Relaxed surfaces of PbGeS2 (R3m)

Miller indices refer to the conventional cell with roughly a = 4.0 Å, c = 19.9 Å. A slab's termination, or an adsorbate's site, needn't be the most stable one. Unless it was free, the lattice is the bulk crystal's, which may come from another functional.

A (10-14) slab (5 Ge, 5 Pb and 10 S atoms), relaxed in r2SCAN+rVV10 with the first 4 atoms held:
20
Lattice="3.9735 0 0 0 8.1351 0 0 0 26.0119" pbc="T T F"
Pb 0 4.027 12.893
S 1.987 6.035 12.911
Ge 0 8.079 12.904
S 1.987 1.663 13.119
Pb 0 0.09 7.142
S 1.987 1.963 7.291
Ge 0 4.182 7.51
S 1.987 5.788 7.517
S 0 4.025 9.94
S 0 7.813 9.943
Ge 1.987 6.089 9.959
Pb 1.987 1.933 10.081
Pb 1.987 6.05 15.793
S 0 8.079 15.797
Ge 1.987 1.955 15.998
S 0 3.734 15.997
S 1.987 1.865 18.428
Ge 0 4.076 18.457
S 1.987 5.658 18.593
Pb 0 8.098 18.6

A (11-20) slab (7 Ge, 7 Pb and 14 S atoms), relaxed in r2SCAN+rVV10 with the first 12 atoms held:
28
Lattice="6.8824 0 0 2.2941 6.7177 0 0 0 26.3406" pbc="T T F"
Pb 6.882 0.176 11.184
S 2.294 1.824 11.184
Ge 4.588 3.516 11.184
S 6.882 4.815 11.184
Pb 3.441 0.176 13.17
S 5.735 1.824 13.17
Ge 8.029 3.516 13.17
S 3.441 4.815 13.17
Pb 6.882 0.176 15.157
S 2.294 1.824 15.157
Ge 4.588 3.516 15.157
S 6.882 4.815 15.157
Pb 0.203 0.126 7.101
S 2.25 1.757 7.265
S 6.915 4.789 7.305
Ge 4.967 3.567 7.352
Ge 1.284 3.335 8.908
S 5.835 1.805 8.965
S 3.536 4.888 8.97
Pb 3.517 0.116 9.129
Pb 3.517 0.116 17.211
S 5.835 1.805 17.376
Ge 1.284 3.335 17.433
S 3.536 4.888 17.371
Ge 4.967 3.567 18.988
S 6.915 4.789 19.035
S 2.25 1.757 19.076
Pb 0.203 0.126 19.239

A (21-34) slab (9 Ge, 9 Pb and 18 S atoms), relaxed in r2SCAN+rVV10 with the first 12 atoms held:
36
Lattice="7.0986 0 0 2.2242 10.275 0 0 0 24.5947" pbc="T T F"
Pb 1.279 0.492 10.988
Ge 5.922 5.633 10.993
S 4.692 8.204 10.996
S 6.78 3.142 11.088
Pb 2.391 4.092 12.247
S 3.58 1.53 12.255
S 7.893 6.743 12.347
Ge 7.034 9.234 12.252
Ge 5.922 2.56 13.511
S 4.692 5.131 13.515
Pb 3.503 7.693 13.507
S 6.78 0.069 13.607
Pb 2.271 10.176 7.246
S 3.54 7.782 7.377
S 5.679 2.708 7.52
Ge 4.72 4.898 7.597
S 2.187 1.056 8.402
Pb 1.045 3.509 8.494
Ge 5.466 8.448 8.548
S 6.555 6.176 8.568
Ge 4.847 1.937 9.7
Pb 2.21 7.161 9.743
S 8.08 9.953 9.692
S 3.58 4.67 9.756
S 5.806 8.787 14.594
Pb 2.516 1.042 14.794
S 7.857 3.654 14.814
Ge 6.825 5.959 14.857
S 4.865 2.205 16.016
Ge 8.449 9.692 16.026
Pb 3.618 4.67 16.147
S 2.516 7.569 16.21
Ge 6.942 2.823 17.022
S 0.785 0.667 17.143
S 5.853 5.797 17.095
Pb 4.933 8.32 17.179

A (10-11) slab (10 Ge, 10 Pb and 20 S atoms), relaxed in r2SCAN+rVV10 with the first 22 atoms held:
40
Lattice="7.0986 0 0 2.2242 7.6295 0 0 0 31.3804" pbc="T T F"
S 5.668 0.417 11.514
S 6.78 4.232 11.514
Pb 1.279 1.697 12.295
Pb 2.391 5.511 12.295
S 3.58 3.095 13.148
S 4.692 6.91 13.148
Ge 4.81 0.667 13.994
Ge 5.922 4.482 13.994
S 6.78 2.162 14.906
S 7.893 5.977 14.906
Pb 2.391 3.442 15.687
Pb 3.503 7.257 15.687
S 3.58 1.026 16.54
S 4.692 4.841 16.54
Ge 5.922 2.412 17.386
Ge 7.034 6.227 17.386
S 6.78 0.093 18.298
S 7.893 3.907 18.298
Pb 2.391 1.373 19.079
Pb 3.503 5.187 19.079
S 4.692 2.771 19.932
S 5.804 6.586 19.932
Ge 4.747 4.768 7.634
S 6.54 6.194 8.16
S 5.622 2.629 8.278
Pb 8.008 3.884 8.949
Pb 6.966 0.096 8.999
S 2.226 1.284 9.71
S 3.538 5.243 9.748
Ge 5.633 6.739 10.427
Ge 4.838 2.797 10.719
Ge 5.958 0.252 20.843
Ge 7.161 4.277 20.87
S 2.03 5.678 21.6
S 0.851 1.765 21.656
Pb 3.632 3.109 22.48
Pb 4.786 6.853 22.479
S 4.877 0.763 23.257
S 5.987 4.357 23.25
Ge 6.8 2.125 23.754
